Relaxed point defects in ZnAgInSe3 (C2221)

Each is one defect in a periodic cell, named by the atoms that it adds and removes. Nearby atoms may have rearranged, and its site needn't be the most stable one. Unless it was free, the lattice is the bulk crystal's, which may come from another functional.

In in place of one Se atom (Ag8In9Se23Zn8, charge -2, atomic moments summing to 0.5 μB), relaxed in r2SCAN:
48
Lattice="8.8868 -2.986 -5.9137 8.8868 -2.986 5.9137 -8.8868 -8.9579 0" pbc="T T T"
Se 5.77 -4.481 -4.52
In 0.005 -9.639 -4.423
Se 3.215 -7.472 -4.339
In 1.317 -11.735 -3.127
Zn 4.45 -3.129 -2.978
Zn 4.464 -9.074 -2.855
In 1.493 -6.121 -2.925
Ag 7.227 -5.861 -2.857
Ag -1.879 -8.816 -2.676
Se 8.894 -10.448 -1.61
Se 5.691 -13.589 -1.456
Se 3.15 -10.57 -1.466
Se 11.982 -7.536 -1.523
Se 3.082 -4.593 -1.504
Se -3.181 -10.607 -1.377
Se 5.816 -7.553 -1.425
Se 8.946 -4.522 -1.417
Se -0.046 -7.483 -1.313
Ag 10.747 -11.76 -0.244
Ag 1.627 -2.93 -0.089
Zn 4.427 -12.056 -0.042
Ag 1.636 -9.082 0.009
In 7.382 -9.08 0.029
Zn 13.329 -8.957 0.015
Zn 4.442 -6.049 -0.019
Ag 10.496 -6.043 0.049
In 7.382 -3.1 0.028
Zn -4.513 -9.082 0.079
In -1.564 -5.936 0.112
In 16.406 -5.739 0.226
Se 5.675 -10.448 1.444
Se 5.745 -4.554 1.449
Se -0.03 -10.489 1.508
Se 8.895 -7.566 1.505
Se -3.144 -7.51 1.457
Se 3.072 -7.456 1.505
Se -0.05 -4.323 1.465
Se 12.014 -4.526 1.553
Se 3.055 -1.52 1.564
Zn 4.401 -8.971 2.95
In 1.478 -5.887 2.865
Zn 4.411 -3.02 2.921
In 1.474 -12.049 2.973
Ag -1.693 -9.061 3.034
Ag 7.286 -6.048 2.974
Se 3.149 -10.578 4.368
Se 8.801 -4.504 4.43
Se 5.727 -7.538 4.481

In in place of one Ag atom (Ag7In9Se24Zn8, charge +2), loosely relaxed in r2SCAN:
48
Lattice="8.8868 -2.986 -5.9137 8.8868 -2.986 5.9137 -8.8868 -8.9579 0" pbc="T T T"
Se -0.005 -10.422 -4.459
Se 5.773 -4.481 -4.489
Se 3.131 -7.453 -4.416
In 1.439 -11.987 -2.998
Zn 4.492 -8.897 -2.971
Ag 7.281 -5.972 -2.955
In 1.598 -5.925 -2.998
Zn 4.483 -3.001 -2.984
Ag -1.613 -9.015 -2.949
Se 5.755 -13.436 -1.466
Se 8.891 -10.478 -1.475
Se 3.078 -10.445 -1.502
Se 0.016 -7.486 -1.474
Se 12.025 -7.502 -1.548
Se 3.111 -4.452 -1.507
Se 8.9 -4.532 -1.452
Se -3.147 -10.459 -1.443
Se 5.78 -7.483 -1.432
Zn 4.455 -5.925 -0.066
In 7.315 -3.028 -0.072
Zn 4.451 -11.989 0.048
Ag 10.502 -11.938 0.009
Zn -4.488 -8.952 0
In 1.569 -8.958 0.004
In 7.372 -8.973 0.008
Zn 13.323 -8.967 -0.019
Ag 10.509 -6.052 0.013
In 16.227 -5.96 -0.007
Ag 1.599 -2.91 -0.015
In -1.577 -5.948 0.074
Se 5.785 -10.464 1.443
Se 5.767 -4.471 1.444
Se 0.009 -4.433 1.439
Se 0.01 -10.435 1.467
Se -3.151 -7.466 1.465
Se 3.092 -7.466 1.494
Se 8.875 -7.468 1.499
Se 11.997 -4.496 1.496
Se 3.115 -1.453 1.531
Zn 4.455 -2.978 2.947
In 1.589 -11.993 2.999
Zn 4.501 -9.032 2.971
Ag -1.612 -8.927 2.977
Ag 7.271 -5.983 2.963
In 1.453 -5.92 2.993
Se 3.115 -10.454 4.405
Se 5.768 -7.508 4.447
Se 8.854 -4.469 4.4

In in place of one Zn atom (Ag20In21Se60Zn19, charge +1), relaxed in r2SCAN:
120
Lattice="8.8868 2.986 11.8274 -8.8868 2.986 11.8274 0 -11.9438 11.8274" pbc="T T T"
In 1.463 0.045 3.014
Se -0.016 -1.516 4.449
Ag 1.607 -2.989 5.925
In -1.538 0.001 5.917
Se -3.119 -1.501 7.34
Se -0.009 -4.469 7.389
Se 3.12 -1.481 7.43
Se 0.005 1.495 7.383
Zn -4.457 -0.058 8.819
In 1.519 -5.961 8.868
Ag -1.614 -2.999 8.873
In 1.535 0.003 8.868
Se -0.011 -7.467 10.338
Se 3.124 -4.498 10.304
Se 0.016 -1.528 10.331
Se -3.033 1.4 10.311
Se 3.124 1.478 10.306
Se -3.121 -4.499 10.389
In -1.529 -5.973 11.833
Zn -4.469 -2.999 11.817
Ag 1.621 -2.997 11.833
Zn 4.419 -0.004 11.824
Ag 1.625 2.982 11.831
In 7.341 2.984 11.825
Ag 1.578 -8.914 11.855
In -1.464 -0.066 11.866
Se -0.011 -10.437 13.296
Se -3.124 -7.451 13.266
Se 3.121 -7.439 13.344
Se -0.003 -4.466 13.303
Se -3.131 -1.484 13.265
Se 3.121 -1.479 13.34
Se 0.013 1.498 13.303
Se 5.765 1.5 13.266
Se -5.852 1.44 13.421
Ag -1.614 -8.951 14.787
Zn -4.418 -5.972 14.783
In 1.519 -5.958 14.788
Ag -1.607 -2.991 14.788
Zn 4.468 -2.988 14.775
Zn -4.393 -0.049 14.838
In 1.538 -0.011 14.792
Ag 7.269 -0.007 14.786
Ag -1.567 2.937 14.83
Zn 4.47 2.982 14.779
Se 3.13 -10.466 16.225
Se 3.123 -4.491 16.218
Se -5.782 -1.52 16.233
Se 3.123 1.48 16.22
Se -3.121 -10.468 16.297
Se 0.007 -7.48 16.256
Se -3.119 -4.498 16.301
Se 0.002 -1.508 16.259
Se 5.762 -1.516 16.296
Se -3.125 1.47 16.313
Zn -4.464 -8.955 17.719
Ag 1.613 -8.952 17.745
In -1.51 -5.967 17.726
Zn 4.415 -5.96 17.748
Zn -4.456 -2.986 17.736
Ag 1.616 -2.99 17.742
In 7.356 -2.988 17.738
In -1.514 -0.011 17.745
Zn 4.414 -0.012 17.726
Ag 1.611 2.972 17.74
Zn -4.465 2.982 17.757
Se -3.117 -7.449 19.163
Se -5.778 -4.451 19.242
Se -0.002 -4.468 19.219
Se 5.766 -4.462 19.181
Se -3.119 -1.48 19.176
Se -0.003 1.504 19.22
Se -3.117 4.491 19.181
Se 3.128 4.496 19.249
Se 3.127 -7.452 19.255
Se 3.124 -1.481 19.256
Zn -4.384 -5.925 20.631
Zn 4.469 -8.958 20.695
Ag -1.568 -8.917 20.662
In 1.541 -5.962 20.68
Ag 7.266 -5.971 20.702
Ag -1.605 -2.982 20.696
Zn 4.469 -2.987 20.698
Zn -4.419 -0.003 20.693
In 1.517 -0.015 20.682
Ag -1.614 2.976 20.701
Se -5.851 -7.407 22.054
Se 3.12 -4.493 22.135
Se 3.115 1.466 22.129
Se 0.023 -7.474 22.174
Se 5.761 -7.478 22.214
Se -3.127 -4.494 22.21
Se 0.004 -1.509 22.174
Se -3.126 1.474 22.212
Se -0.006 4.464 22.182
In -1.458 -5.911 23.608
In -1.527 -0.004 23.64
Ag 1.58 2.942 23.629
In -4.463 -8.955 23.652
Zn 4.419 -5.969 23.653
Zn -4.463 -2.975 23.654
Ag 1.623 -2.978 23.653
Se 0.014 -4.446 25.147
Se -3.117 -1.478 25.087
Se -0.014 1.493 25.138
Se 3.126 -7.451 25.17
Se -3.025 -7.376 25.167
Se 3.126 -1.474 25.174
In 1.537 -5.976 26.607
Ag -1.611 -2.973 26.613
In 1.518 -0.011 26.606
Zn -4.45 -5.913 26.654
Se 3.119 -4.49 28.048
Se 0.01 -7.469 28.095
Se -3.116 -4.474 28.138
Se -0.002 -1.504 28.092
In -1.536 -5.979 29.559
Ag 1.608 -2.988 29.563
Se -0.021 -4.457 31.031
In 1.464 -6.014 32.462

One Ag vacancy (Ag19In20Se60Zn20, charge -1), relaxed in r2SCAN:
119
Lattice="8.8868 2.986 11.8274 -8.8868 2.986 11.8274 0 -11.9438 11.8274" pbc="T T T"
In 1.53 0.004 2.953
Se 0.002 -1.49 4.442
Ag 1.615 -2.97 5.929
In -1.526 0.025 5.92
Se -3.125 -1.476 7.344
Se -0.004 -4.469 7.394
Se 3.115 -1.451 7.447
Se -0.021 1.514 7.427
In 1.529 -5.973 8.867
Ag -1.61 -2.973 8.876
Zn -4.401 0.01 8.879
In 1.561 0.06 8.931
Se -0.002 -7.477 10.343
Se 3.125 -4.497 10.308
Se -0.002 -1.492 10.339
Se -3.12 -4.496 10.39
Se -3.093 1.486 10.383
Se 2.998 1.6 10.423
Ag 1.613 -8.958 11.826
In -1.539 -5.99 11.833
Zn -4.448 -2.974 11.833
Ag 1.612 -2.965 11.829
Zn 4.366 0.064 11.774
Zn -4.434 2.987 11.827
In -1.47 0.047 11.859
Se 0.168 1.593 13.118
Se -0.002 -10.443 13.303
Se -3.141 -7.47 13.264
Se 3.128 -7.45 13.342
Se -0.001 -4.479 13.297
Se -3.096 -1.458 13.263
Se 3.125 -1.457 13.34
Se -5.759 1.512 13.343
Se 5.763 1.507 13.262
In 1.498 0.065 14.718
Ag -1.5 2.865 14.672
Zn 4.412 3.036 14.718
Ag -1.61 -8.956 14.791
Zn -4.424 -5.983 14.788
In 1.528 -5.975 14.782
Ag -1.597 -2.982 14.79
Zn 4.456 -2.975 14.768
Zn -4.409 0.004 14.784
Ag 7.274 0.018 14.788
Se 3.124 -10.463 16.224
Se 3.122 -4.492 16.221
Se -5.765 -1.5 16.227
Se 0.024 -1.477 16.237
Se 3.123 1.484 16.198
Se -3.135 -10.469 16.288
Se 0.009 -7.478 16.269
Se -3.113 -4.502 16.302
Se 5.763 -1.508 16.298
Se -3.094 1.493 16.279
Zn -4.46 -8.954 17.732
Zn -4.456 -2.986 17.737
Ag 1.599 -2.987 17.744
In 7.356 -2.988 17.739
In -1.515 0 17.72
Zn 4.408 0.012 17.724
Zn -4.452 2.982 17.739
Ag 1.614 2.995 17.719
Ag 1.611 -8.972 17.772
In -1.518 -5.977 17.754
Zn 4.406 -5.983 17.755
Se -3.099 -7.468 19.195
Se -5.765 -4.47 19.248
Se 0.014 -4.495 19.239
Se 5.764 -4.467 19.182
Se -3.109 -1.474 19.173
Se 0.005 1.503 19.211
Se -3.13 4.494 19.189
Se 3.121 -7.453 19.28
Se 3.124 -1.478 19.258
Se 3.126 4.493 19.256
Zn -4.412 -5.977 20.691
Ag 7.272 -5.991 20.703
Ag -1.598 -2.991 20.698
Zn 4.455 -2.999 20.711
Zn -4.423 0.007 20.687
In 1.529 0.003 20.694
Ag -1.605 2.984 20.697
Zn 4.413 -9.013 20.753
Ag -1.515 -8.837 20.813
In 1.492 -6.035 20.756
Se -5.761 -7.482 22.136
Se 3.117 -4.512 22.137
Se 3.127 1.48 22.137
Se 5.757 -7.481 22.215
Se -3.101 -4.516 22.215
Se 0.005 -1.496 22.182
Se -3.14 1.493 22.212
Se 0.004 4.473 22.177
Se 0.165 -7.564 22.357
In -1.475 -6.021 23.617
Zn -4.45 -2.997 23.645
In -1.538 0.014 23.642
In 7.346 -8.957 23.65
Zn 4.358 -6.034 23.7
Ag 1.609 -3.008 23.664
Ag 1.613 2.985 23.659
Se 2.996 -7.575 25.049
Se -3.091 -7.46 25.1
Se -0.011 -4.482 25.142
Se -3.118 -1.478 25.089
Se -0.007 1.506 25.135
Se 3.128 -1.472 25.17
In 1.558 -6.036 26.539
Zn -4.404 -5.983 26.6
Ag -1.612 -2.998 26.612
In 1.529 0.003 26.608
Se 3.109 -4.522 28.025
Se -0.013 -7.487 28.058
Se -3.129 -4.498 28.136
Se 0.001 -1.503 28.086
In -1.524 -5.997 29.555
Ag 1.614 -3.008 29.556
Se -0.004 -4.481 31.041
In 1.531 -5.973 32.522

Zn in place of one In atom (Ag20In19Se60Zn21, charge -1), relaxed in r2SCAN:
120
Lattice="8.8868 2.986 11.8274 -8.8868 2.986 11.8274 0 -11.9438 11.8274" pbc="T T T"
In 1.462 0.033 2.896
Se 0.012 -1.507 4.439
Ag 1.613 -2.984 5.92
In -1.523 -0.006 5.898
Se 0.001 -4.474 7.391
Se -3.119 -1.48 7.353
Se 3.121 -1.479 7.437
Se -0.002 1.497 7.389
In 1.519 -5.977 8.876
Ag -1.603 -2.987 8.873
Zn -4.431 -0.001 8.866
In 1.534 0.012 8.877
Se 0 -7.487 10.347
Se 3.12 -4.497 10.31
Se 3.13 1.482 10.309
Se -3.114 -4.5 10.39
Se 0.004 -1.503 10.352
Se -3.125 1.474 10.389
In -1.525 -5.992 11.831
Zn -4.467 -2.989 11.821
Ag 1.618 -2.985 11.841
In -1.528 -0.003 11.827
Zn -4.489 2.985 11.825
Ag 1.612 2.981 11.832
Zn 7.346 2.982 11.828
Ag 1.565 -9.005 11.873
Zn 4.469 0.055 11.866
Se -0.087 -10.525 13.221
Se 5.848 1.571 13.195
Se -3.12 -7.463 13.27
Se 3.112 -7.458 13.338
Se -0.002 -4.478 13.308
Se -3.122 -1.483 13.27
Se 3.135 -1.472 13.342
Se -0.004 1.496 13.314
Se -5.775 1.507 13.352
Ag -1.573 -9.016 14.745
Zn 4.529 2.945 14.731
Zn -4.416 -5.984 14.778
In 1.525 -5.982 14.784
Ag -1.607 -2.992 14.792
Zn 4.471 -2.985 14.783
Zn -4.43 0.005 14.783
In 1.542 0 14.787
Ag 7.254 0.041 14.759
Ag -1.614 2.984 14.795
Se 3.098 -10.482 16.201
Se 3.12 -4.498 16.221
Se -5.767 -1.514 16.224
Se 3.134 1.484 16.218
Se -3.127 -10.468 16.304
Se -0.007 -7.487 16.253
Se -3.124 -4.5 16.305
Se 0.003 -1.498 16.263
Se 5.778 -1.507 16.295
Se -3.129 1.475 16.311
Zn -4.482 -8.975 17.744
Ag 1.619 -8.959 17.74
In -1.526 -5.987 17.736
Zn 4.424 -5.974 17.745
Zn -4.468 -2.988 17.743
Ag 1.609 -2.992 17.744
In 7.36 -2.99 17.739
In -1.523 0.004 17.745
Zn 4.425 -0.001 17.733
Zn -4.48 2.999 17.742
Ag 1.618 2.977 17.749
Se -3.128 -7.455 19.176
Se -0.004 -4.482 19.219
Se 5.78 -4.474 19.185
Se -3.121 -1.48 19.181
Se -0.011 1.508 19.233
Se -3.125 4.489 19.184
Se 3.135 -7.459 19.263
Se -5.768 -4.463 19.26
Se 3.123 -1.479 19.257
Se 3.096 4.505 19.284
Ag -1.61 -8.962 20.696
Zn 4.526 -8.919 20.749
Zn -4.433 -5.983 20.7
In 1.543 -5.976 20.691
Ag 7.245 -6.022 20.737
Ag -1.608 -2.99 20.701
Zn 4.474 -2.993 20.696
Zn -4.416 0.005 20.706
In 1.526 0.002 20.694
Ag -1.577 3.028 20.749
Se -5.781 -7.482 22.133
Se 3.133 -4.503 22.138
Se 3.111 1.481 22.144
Se 0.002 -7.472 22.171
Se -3.127 -4.496 22.215
Se 0.004 -1.503 22.176
Se -3.124 1.482 22.219
Se 5.842 -7.553 22.292
Se -0.086 4.547 22.262
Zn 4.469 -6.026 23.617
Ag 1.574 3.036 23.614
In -1.528 -5.976 23.652
Zn -4.469 -2.987 23.662
Ag 1.617 -2.995 23.654
In -1.522 0.012 23.651
Se -3.124 -7.454 25.092
Se -0.004 -4.475 25.135
Se -3.112 -1.48 25.094
Se 0.001 1.508 25.136
Se 3.132 -7.456 25.174
Se 3.123 -1.48 25.174
Zn -4.432 -5.979 26.614
In 1.532 -5.989 26.604
Ag -1.606 -2.99 26.623
In 1.521 0 26.604
Se 3.116 -4.497 28.049
Se 0.001 -7.475 28.096
Se -3.123 -4.502 28.13
Se 0.007 -1.504 28.094
In -1.527 -5.974 29.583
Ag 1.609 -2.998 29.576
Se 0.001 -4.471 31.049
In 1.459 -6.008 32.586
